Relaxed point defects in MgAl28O42 (P3)

Each is one defect in a periodic cell, named by the atoms that it adds and removes. Nearby atoms may have rearranged, and its site needn't be the most stable one. Unless it was free, the lattice is the bulk crystal's, which may come from another functional.

One Al vacancy (Al111Mg4O168, net moment 1 μB), relaxed in r2SCAN:
283
Lattice="-9.5447 0 0 4.7723 -8.2659 0 0 0 31.701" pbc="T T T"
Mg -4.635 -2.638 0.229
Mg 3.017 -8.082 0.423
Mg -3.736 -6.792 0.408
Mg 0.721 -1.515 0.416
Al -0.048 -8.182 1.246
Al -2.302 -4.1 1.238
Al 2.382 -4.206 1.375
O -5.554 -6.716 1.452
O -0.908 -1.433 1.509
O -7.825 -0.052 1.469
O -5.455 -4.02 1.701
O 1.535 -2.709 1.735
O 1.663 -8.193 1.835
O -3.153 -5.576 1.832
O -3.291 -2.704 1.809
O -5.512 -1.483 1.8
O -0.888 -6.821 1.906
O 1.576 -5.625 1.856
O -0.694 -4.061 1.889
Al -4.798 -5.523 2.61
Al -2.341 -1.378 2.641
Al -7.147 -1.306 2.607
Al -0.011 -5.493 2.707
Al -2.363 -6.851 2.991
Al 2.354 -6.875 2.998
Al -0.011 -2.752 2.963
Al -4.757 -2.723 3.049
O -4.034 -6.784 3.883
O -6.235 -5.506 3.879
O -4.05 -4.221 3.938
O -6.424 -2.646 3.922
O -1.635 -2.609 3.923
O -8.639 -1.367 3.856
O -6.452 -0.092 3.917
O -1.636 -0.072 3.893
O 0.752 -6.765 3.994
O -1.476 -5.5 3.998
O 0.746 -4.201 3.965
O -3.849 -1.36 3.964
Al -4.766 -8.256 4.715
Al -0.005 -8.247 4.784
Al -7.157 -4.121 4.784
Al -2.384 -4.109 4.778
Al -4.758 -5.499 5.241
Al -7.162 -1.373 5.238
Al -0.001 -5.494 5.285
Al -2.389 -1.352 5.257
O -3.314 -8.259 6.075
O 1.467 -8.257 6.115
O -5.5 -6.982 6.078
O -0.73 -6.994 6.118
O -3.124 -5.386 6.106
O 1.662 -5.379 6.113
O -5.698 -4.129 6.09
O -0.925 -4.115 6.118
O -3.109 -2.852 6.1
O -7.884 -2.845 6.102
O -5.511 -1.252 6.095
O -0.729 -1.248 6.082
Al -2.392 -6.881 6.924
Al 2.394 -6.876 6.927
Al -4.772 -2.744 6.922
Al 0.001 -2.735 6.926
Al -4.773 -8.254 7.393
Al 0.001 -8.253 7.425
Al -7.159 -4.122 7.424
Al -2.384 -4.122 7.423
O -1.658 -8.146 8.264
O 3.123 -8.141 8.258
O -3.848 -6.883 8.255
O 0.927 -6.877 8.269
O -1.657 -5.613 8.268
O 3.12 -5.612 8.265
O -4.041 -4.009 8.262
O 0.732 -4.008 8.267
O -6.232 -2.747 8.261
O -1.461 -2.741 8.266
O -4.044 -1.48 8.264
O 0.728 -1.475 8.256
Al -4.769 -5.503 9.092
Al 0 -5.5 9.097
Al -7.161 -1.369 9.092
Al -2.385 -1.364 9.093
Al -2.385 -6.882 9.577
Al 2.387 -6.878 9.579
Al -4.772 -2.747 9.578
Al -0.002 -2.746 9.578
O -5.503 -6.768 10.428
O -0.732 -6.769 10.429
O -3.311 -5.506 10.426
O 1.462 -5.503 10.43
O -5.502 -4.237 10.428
O -0.73 -4.236 10.429
O -7.891 -2.634 10.426
O -3.118 -2.635 10.428
O -5.697 -1.372 10.428
O -0.925 -1.37 10.428
O -7.889 -0.104 10.428
O -3.115 -0.104 10.426
Al -4.772 -8.259 11.258
Al 0 -8.26 11.258
Al -7.158 -4.125 11.258
Al -2.387 -4.127 11.258
Al -4.773 -5.505 11.743
Al 0 -5.505 11.745
Al -7.159 -1.371 11.743
Al -2.386 -1.373 11.744
O -1.462 -8.263 12.593
O 3.311 -8.262 12.593
O -4.043 -6.995 12.593
O 0.73 -6.995 12.593
O -6.427 -5.393 12.593
O -1.655 -5.394 12.593
O -3.848 -4.13 12.592
O 0.924 -4.129 12.593
O -6.43 -2.862 12.592
O -1.657 -2.862 12.593
O -8.813 -1.26 12.593
O -4.041 -1.26 12.592
Al -2.387 -6.885 13.423
Al 2.386 -6.885 13.423
Al -4.773 -2.752 13.423
Al 0 -2.751 13.423
Al -0.001 -8.264 13.909
Al 4.772 -8.264 13.909
Al -2.387 -4.131 13.909
Al 2.385 -4.131 13.909
O -3.119 -8.152 14.758
O 1.654 -8.152 14.758
O -0.926 -6.888 14.758
O 3.847 -6.888 14.758
O -3.117 -5.621 14.758
O 1.656 -5.621 14.758
O -5.505 -4.019 14.758
O -0.732 -4.019 14.758
O -3.312 -2.755 14.758
O 1.461 -2.755 14.758
O -5.503 -1.488 14.758
O -0.73 -1.488 14.758
Al -4.773 -5.51 15.588
Al -0.001 -5.51 15.588
Al -7.159 -1.377 15.588
Al -2.387 -1.377 15.588
Al -2.387 -6.889 16.074
Al 2.385 -6.889 16.074
Al -4.773 -2.756 16.074
Al -0.001 -2.756 16.074
O -4.042 -6.777 16.923
O 0.73 -6.777 16.923
O -6.235 -5.513 16.923
O -1.463 -5.513 16.923
O -4.044 -4.246 16.923
O 0.728 -4.246 16.923
O -6.428 -2.644 16.923
O -1.656 -2.644 16.923
O -8.621 -1.381 16.923
O -3.849 -1.38 16.923
O -6.43 -0.113 16.923
O -1.658 -0.113 16.923
Al -2.388 -4.135 17.753
Al 2.385 -4.135 17.753
Al -4.774 -0.002 17.754
Al -0.001 -0.002 17.752
Al -4.774 -5.514 18.239
Al -0.002 -5.514 18.239
Al -7.16 -1.382 18.239
Al -2.388 -1.382 18.239
O -0.731 -7.005 19.088
O 4.041 -7.005 19.087
O -3.12 -5.403 19.088
O 1.653 -5.403 19.088
O -5.698 -4.139 19.089
O -0.927 -4.139 19.088
O -3.118 -2.871 19.089
O 1.655 -2.872 19.088
O -5.505 -1.27 19.089
O -0.733 -1.27 19.088
O -8.085 -0.006 19.087
O -3.313 -0.006 19.088
Al -2.388 -6.894 19.917
Al 2.385 -6.894 19.918
Al -4.774 -2.761 19.921
Al -0.002 -2.761 19.918
Al -2.388 -4.139 20.405
Al 2.385 -4.14 20.404
Al -4.775 -0.008 20.405
Al -0.002 -0.007 20.402
O -1.657 -8.161 21.252
O 3.115 -8.162 21.253
O -3.85 -6.897 21.252
O 0.922 -6.897 21.253
O -1.658 -5.629 21.252
O 3.114 -5.63 21.252
O -4.042 -4.027 21.255
O 0.73 -4.029 21.252
O -6.235 -2.765 21.255
O -1.464 -2.764 21.253
O -4.046 -1.497 21.256
O 0.728 -1.497 21.252
Al -4.774 -5.517 22.085
Al -0.003 -5.519 22.083
Al -7.159 -1.388 22.085
Al -2.391 -1.387 22.087
Al -2.387 -6.895 22.567
Al 2.379 -6.899 22.567
Al -4.774 -2.765 22.575
Al 0 -2.769 22.567
O -5.504 -6.786 23.41
O -0.738 -6.788 23.418
O -3.313 -5.524 23.42
O 1.461 -5.525 23.418
O -5.504 -4.259 23.42
O -0.73 -4.251 23.418
O -7.893 -2.654 23.42
O -3.118 -2.651 23.423
O -5.703 -1.389 23.421
O -0.929 -1.388 23.412
O -7.891 -0.126 23.411
O -3.118 -0.122 23.422
Al -0.003 -0.011 24.19
Al -2.387 -4.138 24.259
Al 2.389 -4.15 24.255
Al -4.782 -0.013 24.26
Al -4.769 -5.521 24.744
Al -0.002 -5.523 24.731
Al -7.16 -1.4 24.745
Al -2.397 -1.388 24.748
O 3.306 -8.257 25.582
O -4.024 -7.027 25.578
O 0.703 -7.026 25.568
O -1.656 -5.382 25.565
O 3.135 -5.449 25.599
O 0.948 -4.16 25.571
O -3.841 -4.141 25.574
O -6.429 -2.897 25.577
O -1.639 -2.846 25.601
O -4.061 -1.273 25.577
O 0.712 -1.297 25.585
O -6.278 -0.018 25.6
Al 2.318 -6.91 26.408
Al -2.362 -6.843 26.403
Al -4.773 -2.773 26.408
Al 0.033 -2.82 26.413
Al -0.001 -0.016 26.766
Al -7.143 -4.157 26.921
Al -2.39 -4.131 26.933
Al -4.794 -0.035 26.935
O -0.957 -6.906 27.694
O -3.155 -5.65 27.743
O 1.672 -5.659 27.712
O -0.707 -4.016 27.703
O -3.31 -2.746 27.726
O -5.54 -1.523 27.749
O 1.674 -8.204 27.755
O -5.504 -4.065 27.751
O 1.482 -2.749 27.781
O -3.286 -8.241 27.922
O 3.979 -7.009 27.926
O -0.707 -1.335 27.916
Al -4.751 -5.478 28.827
Al -0.012 -5.536 28.771
Al -7.118 -1.427 28.84
Al -2.448 -1.423 28.832
Al -2.35 -6.892 29.043
Al 2.349 -6.901 29.043
Al -4.772 -2.782 28.975
Al -0.012 -2.809 29.052
Al -0.002 -0.019 29.295
O 0.77 -6.838 29.809
O -1.527 -5.54 29.808
O -1.605 -2.698 29.821
O -6.425 -0.066 29.829
O -6.287 -5.587 29.875
O -4.057 -4.154 29.905
O 0.733 -4.201 29.864
O -3.952 -1.483 29.943
O -3.946 -6.861 30.043
O -6.314 -2.714 30
O -1.649 -0.02 30.049
O 0.819 -1.446 30.052
Al 2.373 -4.204 30.366
Al -0.028 -8.241 30.489
Al -2.35 -4.145 30.48
